Relaxed crystal structures

La8PdGe5 (I-4), relaxed in r2SCAN:
{"group": "I-4", "cell": {"a": 9.271, "c": 9.539}, "sites": [["La", "8g", 0.0652, 0.3095, 0.9419], ["La", "8g", 0.07, 0.185, 0.3165], ["Pd", "2a", 0, 0, 0], ["Ge", "2c", 0, 0.5, 0.25], ["Ge", "8g", 0.1224, 0.2513, 0.6262]]}

Sc5PdGe2 (Cmcm), relaxed in r2SCAN:
{"group": "Cmcm", "cell": {"a": 14.084, "b": 7.772, "c": 5.904}, "sites": [["Sc", "8e", 0.3276, 0, 0], ["Sc", "4c", 0, 0.2532, 0.25], ["Sc", "8g", 0.1195, 0.8693, 0.25], ["Pd", "4c", 0, 0.5933, 0.25], ["Ge", "8g", 0.3057, 0.6921, 0.25]]}

Y5PdGe2 (Cmcm), relaxed in r2SCAN:
{"group": "Cmcm", "cell": {"a": 15.09, "b": 8.265, "c": 6.482}, "sites": [["Y", "8e", 0.3252, 0, 0], ["Y", "4c", 0, 0.2645, 0.25], ["Y", "8g", 0.1182, 0.8712, 0.25], ["Pd", "4c", 0, 0.5983, 0.25], ["Ge", "8g", 0.3053, 0.6946, 0.25]]}

Tm5PdGe2 (Cmcm), relaxed in r2SCAN:
{"group": "Cmcm", "cell": {"a": 14.764, "b": 8.117, "c": 6.3}, "sites": [["Tm", "8e", 0.327, 0, 0], ["Tm", "4c", 0, 0.26, 0.25], ["Tm", "8g", 0.1183, 0.8704, 0.25], ["Pd", "4c", 0, 0.5965, 0.25], ["Ge", "8g", 0.3049, 0.6936, 0.25]]}

Tm5PdGe2 (Cmcm), relaxed in revTPSS:
{"group": "Cmcm", "cell": {"a": 14.669, "b": 8.126, "c": 6.194}, "sites": [["Tm", "8e", 0.3292, 0, 0], ["Tm", "4c", 0, 0.2532, 0.25], ["Tm", "8g", 0.1191, 0.8713, 0.25], ["Pd", "4c", 0, 0.5949, 0.25], ["Ge", "8g", 0.3036, 0.6936, 0.25]]}

Sc5PdGe2 (Cmcm), relaxed in revTPSS:
{"group": "Cmcm", "cell": {"a": 14.003, "b": 7.774, "c": 5.824}, "sites": [["Sc", "8e", 0.329, 0, 0], ["Sc", "4c", 0, 0.2491, 0.25], ["Sc", "8g", 0.1199, 0.8704, 0.25], ["Pd", "4c", 0, 0.5914, 0.25], ["Ge", "8g", 0.3044, 0.6925, 0.25]]}

Hf5PdGe2 (Cmcm), relaxed in r2SCAN:
{"group": "Cmcm", "cell": {"a": 14.001, "b": 7.95, "c": 5.507}, "sites": [["Hf", "8e", 0.3308, 0, 0], ["Hf", "4c", 0, 0.2387, 0.25], ["Hf", "8g", 0.1232, 0.8708, 0.25], ["Pd", "4c", 0, 0.5889, 0.25], ["Ge", "8g", 0.3068, 0.692, 0.25]]}

Hf10Ge6N (P-31m), no spin, relaxed in r2SCAN:
{"group": "P-31m", "cell": {"a": 8.297, "c": 5.487}, "sites": [["Hf", "4h", "1/3", "2/3", 0.2502], ["Hf", "6k", 0.227, 0, 0.2476], ["Ge", "6k", 0.6174, 0, 0.2592], ["N", "1a", 0, 0, 0]]}

Hf10Ge6N (P-31m), no spin, relaxed in r2SCAN:
{"group": "P-31m", "cell": {"a": 7.914, "c": 5.53}, "sites": [["Hf", "2c", "1/3", "2/3", 0], ["Hf", "2d", "1/3", "2/3", 0.5], ["Hf", "6k", 0.2403, 0, 0.2429], ["Ge", "6k", 0.6038, 0, 0.2534], ["N", "1a", 0, 0, 0]]}

Zr25Pd3Ge12 (P63/mcm), relaxed in r2SCAN:
{"group": "P6_3/mcm", "cell": {"a": 8.082, "c": 28.181}, "sites": [["Zr", "4d", "1/3", "2/3", 0], ["Zr", "8h", "1/3", "2/3", 0.1004], ["Zr", "8h", "1/3", "2/3", 0.1994], ["Zr", "6g", 0.2427, 0, 0.25], ["Zr", "12k", 0.7509, 0, 0.1484], ["Zr", "12k", 0.2533, 0, 0.0494], ["Pd", "6g", 0.6138, 0, 0.25], ["Ge", "12k", 0.3879, 0, 0.1512], ["Ge", "12k", 0.6127, 0, 0.0498]]}

Zr25Pd3Ge12 (P-31m), relaxed in r2SCAN:
{"group": "P-31m", "cell": {"a": 8.086, "c": 28.106}, "sites": [["Zr", "2c", "1/3", "2/3", 0], ["Zr", "4h", "1/3", "2/3", 0.101], ["Zr", "4h", "1/3", "2/3", 0.1999], ["Zr", "4h", "1/3", "2/3", 0.2999], ["Zr", "4h", "1/3", "2/3", 0.4002], ["Zr", "2d", "1/3", "2/3", 0.5], ["Zr", "6k", 0.2398, 0, 0.0512], ["Zr", "6k", 0.7497, 0, 0.1518], ["Zr", "6k", 0.2533, 0, 0.2501], ["Zr", "6k", 0.7458, 0, 0.35], ["Zr", "6k", 0.2543, 0, 0.4502], ["Pd", "6k", 0.6054, 0, 0.0435], ["Ge", "6k", 0.3876, 0, 0.1486], ["Ge", "6k", 0.6129, 0, 0.2506], ["Ge", "6k", 0.3874, 0, 0.3502], ["Ge", "6k", 0.6126, 0, 0.45]]}

Hf25Pd3Ge12 (P-31m), relaxed in r2SCAN:
{"group": "P-31m", "cell": {"a": 7.965, "c": 27.757}, "sites": [["Hf", "2c", "1/3", "2/3", 0], ["Hf", "4h", "1/3", "2/3", 0.1014], ["Hf", "4h", "1/3", "2/3", 0.2007], ["Hf", "4h", "1/3", "2/3", 0.3005], ["Hf", "4h", "1/3", "2/3", 0.4004], ["Hf", "2d", "1/3", "2/3", 0.5], ["Hf", "6k", 0.2389, 0, 0.051], ["Hf", "6k", 0.7515, 0, 0.1526], ["Hf", "6k", 0.2513, 0, 0.2511], ["Hf", "6k", 0.7475, 0, 0.3504], ["Hf", "6k", 0.2525, 0, 0.4503], ["Pd", "6k", 0.6047, 0, 0.045], ["Ge", "6k", 0.3892, 0, 0.1497], ["Ge", "6k", 0.6111, 0, 0.2511], ["Ge", "6k", 0.3891, 0, 0.3506], ["Ge", "6k", 0.6109, 0, 0.4501]]}

Zr20Pd3Ge9 (P63/mcm), relaxed in r2SCAN:
{"group": "P6_3/mcm", "cell": {"a": 16.193, "c": 5.601}, "sites": [["Zr", "4d", "1/3", "2/3", 0], ["Zr", "12i", 0.1676, 0.3352, 0], ["Zr", "6g", 0.1235, 0, 0.25], ["Zr", "6g", 0.6201, 0, 0.25], ["Zr", "12j", 0.1254, 0.4993, 0.25], ["Pd", "6g", 0.8056, 0, 0.25], ["Ge", "6g", 0.304, 0, 0.25], ["Ge", "12j", 0.3075, 0.5007, 0.25]]}

Zr25Pd3Ge12 (Ama2), relaxed in r2SCAN:
{"group": "Ama2", "cell": {"a": 5.582, "b": 40.582, "c": 14.05}, "sites": [["Zr", "4a", 0, 0, 0.3333], ["Zr", "4a", 0, 0, 0.6689], ["Zr", "8c", 0.0001, 0.2001, 0.3328], ["Zr", "8c", 0.0001, 0.3998, 0.3334], ["Zr", "8c", 0, 0.2, 0.6663], ["Zr", "8c", 0.0003, 0.3991, 0.6658], ["Zr", "4b", 0.25, 0.0514, -0.0009], ["Zr", "4b", 0.25, 0.2507, -0.0003], ["Zr", "4b", 0.25, 0.4477, -0.0006], ["Zr", "4b", 0.25, 0.6509, 0.001], ["Zr", "4b", 0.25, 0.8506, -0.0013], ["Zr", "4b", 0.25, 0.9763, 0.1195], ["Zr", "4b", 0.25, 0.1751, 0.1275], ["Zr", "4b", 0.25, 0.3742, 0.1259], ["Zr", "4b", 0.25, 0.575, 0.1289], ["Zr", "4b", 0.25, 0.7744, 0.1263], ["Zr", "4b", 0.25, 0.9747, 0.8742], ["Zr", "4b", 0.25, 0.1749, 0.8727], ["Zr", "4b", 0.25, 0.3737, 0.8727], ["Zr", "4b", 0.25, 0.5761, 0.8813], ["Zr", "4b", 0.25, 0.7746, 0.8728], ["Pd", "4b", 0.25, 0.5191, -0.0025], ["Pd", "4b", 0.25, 0.0398, 0.2039], ["Pd", "4b", 0.25, 0.4412, 0.7989], ["Ge", "4b", 0.25, 0.9227, 0], ["Ge", "4b", 0.25, 0.1233, -0.0004], ["Ge", "4b", 0.25, 0.3222, -0.0005], ["Ge", "4b", 0.25, 0.7227, -0.0005], ["Ge", "4b", 0.25, 0.2389, 0.1934], ["Ge", "4b", 0.25, 0.4382, 0.1926], ["Ge", "4b", 0.25, 0.6389, 0.194], ["Ge", "4b", 0.25, 0.8382, 0.1922], ["Ge", "4b", 0.25, 0.0388, 0.8078], ["Ge", "4b", 0.25, 0.2387, 0.806], ["Ge", "4b", 0.25, 0.6387, 0.8078], ["Ge", "4b", 0.25, 0.8386, 0.8061]]}

Zr25Pd3Ge12 (C2), no spin, relaxed in r2SCAN:
{"group": "C2", "cell": {"a": 40.486, "b": 14.027, "c": 5.609, "beta": 90.05}, "sites": [["Zr", "2a", 0, 0.3511, 0], ["Zr", "2b", 0, 0.3155, 0.5], ["Zr", "2a", 0, 0.659, 0], ["Zr", "2b", 0, 0.6676, 0.5], ["Zr", "4c", 0.1999, 0.3295, -0.0002], ["Zr", "4c", 0.2002, 0.3301, 0.4998], ["Zr", "4c", 0.3997, 0.3309, 0.0011], ["Zr", "4c", 0.4001, 0.3298, 0.501], ["Zr", "4c", 0.2, 0.6634, -0.0004], ["Zr", "4c", 0.2, 0.6631, 0.4999], ["Zr", "4c", 0.3989, 0.6619, 0.0023], ["Zr", "4c", 0.4009, 0.665, 0.501], ["Zr", "4c", 0.0508, 0.996, 0.2428], ["Zr", "4c", 0.2507, 0.9967, 0.25], ["Zr", "4c", 0.4464, 0.9951, 0.2531], ["Zr", "4c", 0.6508, -0.002, 0.2495], ["Zr", "4c", 0.8507, 0.9959, 0.2506], ["Zr", "4c", 0.9767, 0.1164, 0.2495], ["Zr", "4c", 0.1749, 0.1244, 0.2494], ["Zr", "4c", 0.3741, 0.1233, 0.2506], ["Zr", "4c", 0.5748, 0.1248, 0.2508], ["Zr", "4c", 0.7746, 0.1233, 0.2507], ["Zr", "4c", 0.9748, 0.8703, 0.2514], ["Zr", "4c", 0.1748, 0.8701, 0.2497], ["Zr", "4c", 0.3739, 0.8692, 0.2506], ["Zr", "4c", 0.576, 0.8795, 0.2507], ["Zr", "4c", 0.7746, 0.8697, 0.2503], ["Pd", "4c", 0.5201, 0.9935, 0.2943], ["Pd", "4c", 0.039, 0.2008, 0.2133], ["Pd", "4c", 0.4414, 0.7975, 0.2204], ["Ge", "4c", 0.9229, -0.0031, 0.2571], ["Ge", "4c", 0.1229, 0.997, 0.2525], ["Ge", "4c", 0.3223, 0.9964, 0.2497], ["Ge", "4c", 0.7226, 0.9965, 0.2492], ["Ge", "4c", 0.2388, 0.1904, 0.2495], ["Ge", "4c", 0.4384, 0.1898, 0.2455], ["Ge", "4c", 0.6388, 0.1912, 0.2498], ["Ge", "4c", 0.8386, 0.1894, 0.2541], ["Ge", "4c", 0.0387, 0.8034, 0.2447], ["Ge", "4c", 0.2387, 0.8029, 0.2496], ["Ge", "4c", 0.6386, 0.8041, 0.2519], ["Ge", "4c", 0.8387, 0.8032, 0.2513]]}

Zr25Pd3Ge12 (I4/mcm), relaxed in r2SCAN:
{"group": "I4/mcm", "cell": {"a": 10.796, "c": 27.121}, "sites": [["Zr", "4b", 0, 0.5, 0.25], ["Zr", "8g", 0, 0.5, 0.0494], ["Zr", "8g", 0, 0.5, 0.1484], ["Zr", "16k", 0.0801, 0.214, 0], ["Zr", "32m", 0.0815, 0.2194, 0.2006], ["Zr", "32m", 0.0801, 0.2174, 0.3996], ["Pd", "4a", 0, 0, 0.25], ["Pd", "8f", 0, 0, 0.1512], ["Ge", "8f", 0, 0, 0.0527], ["Ge", "8h", 0.1615, 0.6615, 0], ["Ge", "16l", 0.1597, 0.6597, 0.199], ["Ge", "16l", 0.1617, 0.6617, 0.4017]]}
